Computed properties of Lu3NiGa2In2Ge (Amm2)

Lu3NiGa2In2Ge was derived from Sc3NiGa2Al3 (P-62m; itself a constructed crystal) by replacing Sc by Lu, then replacing Al by Ge, then replacing 66.7% of the Ge by In in an ordered pattern.

How was it computed?
r2SCAN: meta-GGA DFT (VASP), gave the structure
PBEsol: plane-wave DFT (GPAW), relaxed for itself
PET-OMat-S: machine-learned potential, relaxed for itself

Computing times, on virtual CPUs of a shared Intel Xeon server
Method | k-points | One run
r2SCAN (VASP) | 6×6×8 | not given
r2SCAN (GPAW) | 6×6×8 | 6.1 min on 8 CPUs
PBEsol (GPAW) | 6×6×8 | 3.1 min on 8 CPUs
PET-OMat-S | n/a | under 1 s on 1 CPU
One run is the wall time to compute the 9-atom cell from scratch, at fixed geometry with those k-points, plus any analysis of its bands, orbitals and charges, which differs between methods.

The properties listed below are for a state with no moment on Ni. The density of states is a broadened average over interpolated bands, and can be 20% or more from the value at the Fermi level itself.

Where are the atoms?
The crystal is orthorhombic (Amm2). Its primitive cell in POSCAR format:
Lu3NiGa2In2Ge
1.0
7.0218 0.0102 0
-3.5021 6.0861 0
0 0 4.1489
In Ge Lu Ni Ga
2 1 3 1 2
Direct
0.7547 0.998 0.5
0.998 0.7547 0.5
0.2445 0.2445 0.5
0.403 0.9997 0
0.5902 0.5902 0
0.9997 0.403 0
0.0216 0.0216 0
0.3307 0.6576 0.5
0.6576 0.3307 0.5

What does the calculation predict?
Property | r2SCAN | PBEsol | PET-OMat-S
Formation energy (eV/atom) | −0.603 | −0.579 | −0.542
Volume per atom (Å³) | 19.72 | 19.22 | 20.15
Bulk modulus (GPa) | n/a | n/a | 78
Density of states within 0.4 eV of E_F (states/eV per atom) | 0.37 | 0.39 | n/a

It has no band gap in r2SCAN.

What is known of its stability?
At 0 K, PET-OMat-S finds no imaginary vibration in a supercell of 18 atoms. Its r2SCAN energy of mixing from Lu3NiGa2Ge3 and Lu3NiGa2In3 in the P-62m structure is +11 meV/atom.